Relaxed crystal structures

ZnB4O7 (Cmcm), relaxed in HSE06:
{"group": "Cmcm", "cell": {"a": 10.795, "b": 6.487, "c": 5.157}, "sites": [["Zn", "4c", 0, 0.2325, 0.25], ["B", "8e", 0.2971, 0, 0], ["B", "8g", 0.1177, 0.8067, 0.25], ["O", "4c", 0, 0.9197, 0.25], ["O", "8g", 0.2201, 0.9749, 0.25], ["O", "16h", 0.1283, 0.3177, 0.5224]]}
